Relaxed structures from a DFT study of Nb on Al's site in Al2O3 (R-3c)

They can include metastable forms and reference structures, such as a clean host or a free molecule. Learned potentials proposed many of the starting structures, and made any amorphous part.

A periodic cell (Al75NbO114, net moment 2 μB), relaxed in r2SCAN:
190
Lattice="4.7594 10.9914 -4.332 7.1392 -9.6175 -4.332 -11.8986 -1.3739 -4.332" pbc="T T T"
O -0.731 -1.487 -11.916
O 1.651 0.11 -11.907
O -0.918 1.371 -11.911
Al 0.003 -0.006 -11.074
Al 0 -2.75 -10.59
Al -2.355 1.383 -10.588
Al 2.378 1.375 -10.583
O -3.814 -4.142 -9.753
O 0.725 -1.267 -9.757
O 0.725 1.265 -9.751
O -1.641 -5.39 -9.749
O 0.921 -4.122 -9.746
O -1.649 -2.862 -9.749
O 3.108 -2.855 -9.74
O -4.03 -1.259 -9.741
O 5.485 -1.262 -9.741
O -1.454 -0.006 -9.75
O 3.302 0.001 -9.741
O -3.97 1.294 -9.737
O 5.488 1.26 -9.741
O -1.64 2.869 -9.747
O 3.112 2.857 -9.74
O -3.834 4.125 -9.744
O 0.925 4.122 -9.746
O -1.651 5.387 -9.743
Al -4.757 -5.505 -8.909
Al 0.002 -5.497 -8.905
Al -2.377 -1.381 -8.904
Al 2.37 -1.367 -8.912
Al 7.137 -1.386 -8.912
Al 0.002 2.749 -8.906
Al -4.754 2.755 -8.909
Al 4.77 2.752 -8.912
Al -2.383 6.866 -8.898
Al -4.758 -8.247 -8.419
Al -2.38 -4.128 -8.425
Al 2.376 -4.123 -8.426
Al -4.719 0.032 -8.415
Al -0.016 0.001 -8.433
Al 4.759 0 -8.42
Al 9.52 -0.002 -8.426
Al -2.379 4.124 -8.419
Al 2.379 4.124 -8.426
Al -4.76 8.241 -8.409
O -0.923 -9.618 -7.571
O -3.109 -8.357 -7.575
O -5.484 -6.765 -7.573
O -0.728 -6.758 -7.575
O -3.298 -5.501 -7.581
O 1.456 -5.494 -7.584
O -5.482 -4.242 -7.575
O -0.732 -4.237 -7.583
O 4.026 -4.242 -7.585
O 6.425 -2.656 -7.618
O -3.106 -2.642 -7.58
O 1.641 -2.642 -7.582
O -0.927 -1.378 -7.584
O 3.841 -1.372 -7.558
O 8.606 -1.379 -7.582
O -3.092 -0.107 -7.574
O 1.625 -0.116 -7.618
O 6.405 -0.109 -7.558
O -5.486 1.495 -7.575
O -0.736 1.491 -7.587
O 4.03 1.48 -7.558
O 8.798 1.486 -7.585
O -3.3 2.755 -7.573
O 1.451 2.755 -7.585
O 6.225 2.771 -7.618
O -5.487 4.016 -7.581
O -0.73 4.016 -7.579
O 4.029 4.021 -7.582
O 8.797 4.012 -7.587
O -7.865 5.606 -7.583
O -3.109 5.608 -7.575
O 1.652 5.607 -7.584
O -5.684 6.87 -7.575
O -0.922 6.871 -7.575
O -3.109 8.132 -7.571
O -5.614 -1.341 -7.501
Al 4.78 -2.784 -6.754
Al 2.337 1.373 -6.754
Al 7.159 1.41 -6.754
Al -7.136 -6.876 -6.735
Al -2.379 -6.87 -6.739
Al 2.372 -6.87 -6.742
Al -4.744 -2.759 -6.719
Al -0.019 -2.754 -6.741
Al 9.533 -2.761 -6.741
Al -7.139 1.393 -6.719
Al -2.377 1.379 -6.735
Al -4.761 5.497 -6.739
Al 0.002 5.501 -6.742
Al 4.763 5.515 -6.741
Al -2.381 9.617 -6.733
Al 2.38 -9.617 -6.251
Al -4.76 -5.502 -6.256
Al -0.003 -5.496 -6.258
Al 4.754 -5.522 -6.256
Al -2.381 -1.372 -6.251
Al 2.338 -1.409 -6.278
Al 7.189 -1.392 -6.278
Al -9.521 2.746 -6.251
Al -4.756 2.751 -6.256
Al -0.021 2.765 -6.256
Al 4.749 2.8 -6.278
Al -2.381 6.868 -6.251
Al 2.38 6.871 -6.258
Al 7.141 6.869 -6.251
Al -7.14 -1.374 -6.203
O 5.59 -1.68 -5.47
O 2.888 0.119 -5.47
O 5.797 1.56 -5.47
O 3.112 -8.131 -5.42
O 0.919 -6.865 -5.425
O 5.683 -6.885 -5.415
O -1.651 -5.608 -5.414
O 3.101 -5.608 -5.418
O 7.869 -5.613 -5.412
O 5.484 -4.08 -5.405
O -8.802 -4.02 -5.391
O -4.031 -4.016 -5.411
O 0.724 -4.012 -5.417
O -1.469 -2.755 -5.417
O 3.303 -2.751 -5.409
O -6.212 -2.749 -5.393
O -8.795 -1.49 -5.393
O -4.017 -1.491 -5.391
O 0.699 -1.497 -5.421
O -6.413 0.117 -5.393
O -1.657 0.113 -5.412
O -8.6 1.388 -5.391
O -3.842 1.373 -5.412
O 0.863 1.411 -5.405
O -6.406 2.639 -5.411
O -1.666 2.641 -5.415
O 3.104 2.635 -5.409
O -4.034 4.236 -5.414
O 0.731 4.239 -5.418
O 5.492 4.264 -5.421
O -1.46 5.491 -5.42
O 3.302 5.499 -5.417
O 0.734 6.757 -5.425
O 5.487 6.77 -5.417
O 3.107 8.354 -5.414
O 0.917 9.615 -5.408
Nb 4.759 0 -4.665
Al 4.759 -8.247 -4.574
Al -2.383 -4.125 -4.573
Al 2.372 -4.122 -4.572
Al -9.521 0.003 -4.566
Al -4.757 -0.001 -4.566
Al -0.011 0.001 -4.577
Al -2.384 4.123 -4.574
Al 2.383 4.127 -4.572
Al 4.758 8.246 -4.573
Al 2.387 -6.858 -4.101
Al 4.766 -2.801 -4.083
Al -4.759 -2.747 -4.078
Al -0.006 -2.746 -4.093
Al -7.142 1.374 -4.078
Al -2.384 1.373 -4.087
Al 2.33 1.393 -4.084
Al 0.006 5.482 -4.101
Al 4.764 5.499 -4.093
O 1.649 -5.379 -3.252
O -0.924 -4.118 -3.251
O -0.925 4.113 -3.255
O 1.655 5.382 -3.252
O 3.832 -4.139 -3.243
O -3.109 -2.861 -3.243
O 1.644 -2.86 -3.248
O -5.489 -1.263 -3.239
O -0.736 -1.264 -3.249
O 4.025 -1.338 -3.169
O -3.304 0 -3.243
O 1.446 -0.002 -3.243
O -5.49 1.262 -3.243
O -0.738 1.261 -3.241
O 3.967 1.304 -3.169
O -3.115 2.856 -3.247
O 1.638 2.872 -3.243
O 3.84 4.127 -3.248
Al -2.381 -1.375 -2.407
Al 2.361 -1.383 -2.387
Al -0.007 2.747 -2.403
Al -0.006 0.002 -1.924
O 0.916 -1.371 -1.079
O -1.653 -0.115 -1.082
O 0.73 1.483 -1.08
